Relaxed point defects in RuSi (P213)

Each is one defect in a periodic cell, named by the atoms that it adds and removes. Nearby atoms may have rearranged, and its site needn't be the most stable one. Unless it was free, the lattice is the bulk crystal's, which may come from another functional.

One interstitial H atom (HRu36Si36, charge +1), loosely relaxed in HSE06:
73
Lattice="0 -4.7053 -9.4105 -9.4105 0 4.7053 -4.7053 9.4105 0" pbc="T T T"
Ru -5.284 2.921 -7.64
Si -2.775 -2.748 -7.483
Si -5.121 -4.298 -6.661
Si -5.116 0.41 -6.654
Si -5.197 5.103 -6.712
Ru -7.626 -0.562 -6.492
Ru -2.921 -0.566 -6.491
Ru -7.636 4.138 -6.499
Ru -6.486 -2.917 -5.291
Ru -1.782 -2.927 -5.285
Ru -11.188 1.784 -5.283
Ru -6.485 1.791 -5.287
Si -9.007 -1.932 -5.128
Si -4.295 -1.939 -5.126
Si -9.004 2.768 -5.116
Si -4.298 2.759 -5.118
Si -11.351 -0.407 -4.305
Si -6.638 -0.39 -4.313
Si -1.953 -0.397 -4.297
Si -11.348 4.301 -4.312
Si -6.654 4.295 -4.308
Ru -8.832 -4.132 -4.141
Ru -8.834 0.581 -4.135
Ru -4.135 0.579 -4.138
Ru -8.84 5.281 -4.144
Ru -4.124 5.294 -4.139
Si -7.461 -2.692 -2.855
Ru -9.982 -1.781 -2.928
Ru -5.275 -1.779 -2.937
Ru -9.994 2.928 -2.925
Ru -5.273 2.937 -2.933
Ru -5.279 7.635 -2.928
Si -12.176 1.937 -2.773
Si -2.763 1.948 -2.766
Si -7.466 1.956 -2.773
Si -7.471 6.652 -2.772
Si -9.824 0.421 -1.953
Si -9.809 5.114 -1.951
Si -5.115 0.414 -1.947
Si -5.115 5.115 -1.935
Ru -7.624 -0.563 -1.783
Ru -2.923 -0.567 -1.793
Ru -12.344 4.138 -1.782
Ru -7.627 4.14 -1.791
Ru -2.917 4.138 -1.787
H -12.767 5.729 -1.019
Ru -11.191 1.788 -0.576
Ru -6.485 1.788 -0.584
Ru -1.778 1.781 -0.576
Ru -11.188 6.482 -0.592
Ru -6.487 6.489 -0.581
Si -9.06 -1.856 -0.405
Si -8.999 2.77 -0.413
Si -4.295 2.769 -0.414
Si -8.99 7.473 -0.417
Si -4.295 7.469 -0.417
Si -6.646 -0.397 0.402
Si -11.33 4.279 0.422
Si -6.648 4.298 0.399
Si -6.655 8.998 0.388
Ru -8.838 0.58 0.566
Ru -4.135 0.575 0.561
Ru -8.84 5.276 0.563
Ru -4.132 5.279 0.563
Ru -9.974 2.917 1.785
Ru -5.278 2.927 1.773
Ru -9.988 7.623 1.762
Si -7.468 1.957 1.931
Si -12.173 6.656 1.948
Si -7.475 6.651 1.933
Si -9.819 0.413 2.762
Si -9.818 5.116 2.761
Ru -12.333 8.846 2.916

One interstitial H atom (HRu36Si36, atomic moments summing to 1 μB), loosely relaxed in HSE06:
73
Lattice="0 -4.7053 -9.4105 -9.4105 0 4.7053 -4.7053 9.4105 0" pbc="T T T"
Ru -5.293 2.912 -7.645
Si -2.776 -2.749 -7.485
Si -5.119 -4.301 -6.658
Si -5.117 0.409 -6.653
Si -5.193 5.099 -6.712
Ru -7.621 -0.562 -6.488
Ru -2.919 -0.567 -6.489
Ru -7.629 4.135 -6.5
Ru -6.484 -2.911 -5.293
Ru -1.779 -2.919 -5.289
Ru -11.19 1.79 -5.286
Ru -6.482 1.798 -5.288
Si -9.009 -1.932 -5.13
Si -4.292 -1.941 -5.127
Si -9.003 2.767 -5.119
Si -4.297 2.761 -5.121
Si -11.348 -0.405 -4.304
Si -6.638 -0.386 -4.31
Si -1.952 -0.394 -4.296
Si -11.346 4.304 -4.308
Si -6.652 4.299 -4.309
Ru -8.827 -4.129 -4.141
Ru -8.835 0.583 -4.136
Ru -4.137 0.58 -4.137
Ru -8.842 5.277 -4.141
Ru -4.13 5.298 -4.134
Si -7.46 -2.689 -2.854
Ru -9.989 -1.788 -2.931
Ru -5.275 -1.783 -2.945
Ru -9.995 2.921 -2.929
Ru -5.279 2.926 -2.937
Ru -5.286 7.631 -2.928
Si -12.178 1.939 -2.774
Si -7.468 1.955 -2.772
Si -2.768 1.952 -2.77
Si -7.475 6.652 -2.775
Si -9.822 0.418 -1.952
Si -5.118 0.41 -1.946
Si -9.811 5.111 -1.949
Si -5.116 5.11 -1.936
Ru -7.622 -0.561 -1.779
Ru -2.921 -0.567 -1.788
Ru -12.337 4.134 -1.778
Ru -7.627 4.138 -1.788
Ru -2.911 4.142 -1.781
H -12.763 5.73 -1.014
Ru -11.19 1.791 -0.58
Ru -6.481 1.795 -0.581
Ru -1.783 1.785 -0.583
Ru -11.183 6.49 -0.597
Ru -6.487 6.492 -0.586
Si -9.058 -1.856 -0.406
Si -8.999 2.767 -0.412
Si -4.293 2.767 -0.418
Si -8.991 7.47 -0.417
Si -4.295 7.469 -0.419
Si -6.647 -0.395 0.402
Si -11.331 4.286 0.422
Si -6.647 4.299 0.398
Si -6.653 8.999 0.389
Ru -8.84 0.578 0.574
Ru -4.136 0.574 0.562
Ru -8.836 5.272 0.567
Ru -4.13 5.279 0.565
Ru -9.983 2.917 1.785
Ru -5.28 2.923 1.771
Ru -9.995 7.623 1.765
Si -7.47 1.957 1.93
Si -12.176 6.658 1.944
Si -7.478 6.65 1.932
Si -9.819 0.411 2.765
Si -9.817 5.116 2.763
Ru -12.328 8.848 2.921
